Relaxed point defects in BaPbO2 (P21/c)

Each is one defect in a periodic cell, named by the atoms that it adds and removes. Nearby atoms may have rearranged, and its site needn't be the most stable one. Unless it was free, the lattice is the bulk crystal's, which may come from another functional.

One Pb vacancy (Ba16O32Pb15), relaxed in r2SCAN:
63
Lattice="7.4415 -7.5176 6.1604 14.883 0 12.3208 14.4453 -15.0352 24.6403" pbc="T T T"
Pb 4.813 -4.668 4.601
O 6.199 -5.619 6.14
Ba 6.699 -2.983 7.431
Ba 8.355 -6.644 7.767
O 8.932 -3.808 8.578
O 5.92 -5.289 9.184
O 8.575 -2.5 9.197
O 8.65 -6.882 10.312
Pb 10.011 -8.48 10.739
Pb 12.195 -4.58 10.824
O 13.387 -5.87 12.242
Ba 15.682 -6.921 13.748
Ba 14.016 -3.086 13.82
Pb 12.088 -6.572 13.88
O 13.422 -8.186 14.295
O 13.312 -5.336 15.294
O 16.1 -7.063 16.364
Pb 17.452 -8.693 16.663
Ba 13.768 -8.142 16.913
Pb 11.966 -12.178 16.957
Ba 15.503 -11.941 17.122
O 13.233 -10.551 17.467
O 13.191 -13.435 18.391
O 16.25 -9.309 18.402
O 15.933 -11.983 19.95
Ba 13.63 -10.654 20.027
Pb 17.405 -10.427 19.96
Pb 19.695 -6.464 20.004
Ba 15.506 -14.493 20.12
O 21.094 -8.06 20.322
O 13.085 -13.031 21.495
O 23.739 -9.811 21.684
O 15.915 -14.231 22.805
Ba 21.283 -8.104 23.02
Pb 17.281 -15.846 23.132
Pb 19.446 -12.11 23.06
Ba 23.048 -12.016 23.115
O 20.857 -10.556 23.413
O 20.66 -13.313 24.503
O 23.598 -9.135 24.723
O 15.987 -16.5 24.806
O 23.449 -11.982 25.798
Pb 19.371 -14.072 26.124
Ba 21.182 -10.7 26.075
Ba 23.12 -14.527 26.182
Pb 24.81 -10.361 26.153
O 20.783 -15.645 26.393
O 23.581 -17.019 27.643
O 20.464 -12.843 27.635
O 23.329 -14.26 28.775
Ba 22.862 -19.246 29.03
Ba 20.993 -15.516 29.091
O 20.55 -18.036 29.209
Pb 24.538 -15.948 29.368
O 22.906 -16.625 30.601
Pb 26.768 -14.203 32.339
O 28.139 -15.787 32.738
O 30.981 -17.066 33.966
Ba 30.289 -19.352 35.373
Ba 28.557 -15.573 35.432
O 28.052 -18.041 35.831
O 30.66 -19.461 37.992
Pb 32.027 -17.886 38.459
